Relaxed structures: In0.125Al0.25Ga0.625N/In0.25Al0.75N on GaN(10−10)

Each layer is strained to the substrate's lattice, and an alloy is one quasirandom cell.

A superlattice of the two layers (Al32Ga20In12N64), relaxed in r2SCAN:
128
Lattice="10.362 0 0 0 6.364 0 0 0 22.2899" pbc="T T T"
N 0.576 1.695 0.812
N 0.581 4.673 0.831
Al 3.899 1.603 0.888
N 5.835 1.637 0.877
Ga 9.018 1.618 0.884
Al 9.081 4.745 0.913
Ga 3.854 4.77 0.918
N 5.791 4.771 1.103
N 3.366 0.055 1.736
In 1.262 0.011 1.836
N 3.247 3.137 1.843
Ga 1.269 3.179 1.838
N 8.477 6.329 1.811
Ga 6.503 0.04 1.866
Ga 6.47 3.175 1.922
N 8.439 3.221 1.888
N 6.036 0.026 3.741
N 0.613 3.221 3.711
Ga 3.841 3.184 3.735
Al 9.074 3.185 3.708
In 3.92 6.358 3.744
Ga 9.038 6.361 3.727
N 5.811 3.175 3.753
N 0.628 6.322 3.834
N 8.452 4.721 4.634
Ga 1.224 1.599 4.668
Ga 6.538 1.626 4.676
N 8.49 1.645 4.672
N 3.164 1.682 4.726
Al 1.247 4.76 4.663
Ga 6.515 4.757 4.659
N 3.143 4.682 4.759
N 0.61 4.869 6.413
N 0.535 1.481 6.461
Ga 3.915 1.582 6.502
N 5.872 1.591 6.498
Al 9.036 1.569 6.506
Al 3.899 4.774 6.49
N 5.813 4.784 6.486
Ga 9.051 4.795 6.503
N 3.385 3.215 7.333
N 8.485 3.149 7.424
In 1.276 3.174 7.434
Ga 6.517 3.191 7.414
N 3.261 6.324 7.428
Ga 1.278 6.361 7.437
Ga 6.482 6.362 7.425
N 8.443 0.033 7.484
N 5.819 0.007 9.244
N 0.617 0.034 9.311
Al 9.077 0.006 9.303
In 3.929 3.173 9.345
N 6.049 3.178 9.296
Ga 9.043 3.173 9.333
Ga 3.848 6.362 9.318
N 0.634 3.143 9.431
Ga 6.528 1.541 10.212
Ga 6.531 4.823 10.189
N 3.132 1.494 10.334
N 8.479 1.532 10.279
Al 1.24 1.578 10.263
Ga 1.242 4.78 10.258
N 8.489 4.827 10.262
N 3.183 4.863 10.336
N 5.774 1.458 12.01
N 0.597 1.713 12.021
N 5.778 4.903 11.963
Al 3.868 1.573 12.066
Al 9.086 1.593 12.089
N 0.576 4.637 12.065
Al 3.881 4.784 12.068
Al 9.076 4.761 12.084
Al 6.512 6.341 12.928
N 3.362 6.359 12.885
Al 1.278 3.173 13
N 3.241 3.179 13.003
In 6.458 3.199 12.98
N 8.591 3.175 13.036
In 1.266 6.361 13.018
N 8.469 6.359 13.001
N 6.042 6.224 14.742
N 0.695 3.184 14.856
Al 3.754 3.199 14.89
Al 9.153 3.187 14.86
N 5.639 3.335 14.914
In 3.916 6.341 14.893
Al 9.056 6.335 14.872
N 0.597 6.346 15.011
Al 1.23 1.582 15.808
In 6.52 1.633 15.775
N 8.645 1.6 15.787
Al 6.503 4.743 15.776
N 8.435 4.733 15.785
Al 1.236 4.768 15.815
N 3.143 1.694 15.863
N 3.117 4.665 15.886
N 5.803 4.669 17.544
N 0.622 1.461 17.58
Al 3.827 1.602 17.631
Al 9.117 1.569 17.635
Al 3.873 4.761 17.611
Al 9.057 4.778 17.614
N 0.569 4.901 17.563
N 5.704 1.71 17.699
N 3.339 3.195 18.433
Al 6.495 3.18 18.523
N 8.461 3.172 18.534
Al 1.27 6.354 18.546
In 6.449 0.002 18.635
In 1.248 3.196 18.566
N 3.231 6.355 18.566
N 8.588 6.359 18.58
N 6.029 3.082 20.335
N 0.686 0.009 20.4
Al 9.145 0.005 20.408
In 3.904 3.168 20.438
Al 9.041 3.161 20.412
Al 3.741 0.026 20.459
N 5.625 0.149 20.575
N 0.581 3.164 20.559
N 8.403 1.557 21.284
N 8.638 4.785 21.342
Al 1.235 1.59 21.36
Al 6.49 1.601 21.37
Al 1.204 4.768 21.359
In 6.519 4.811 21.425
N 3.114 4.881 21.395
N 3.119 1.496 21.455
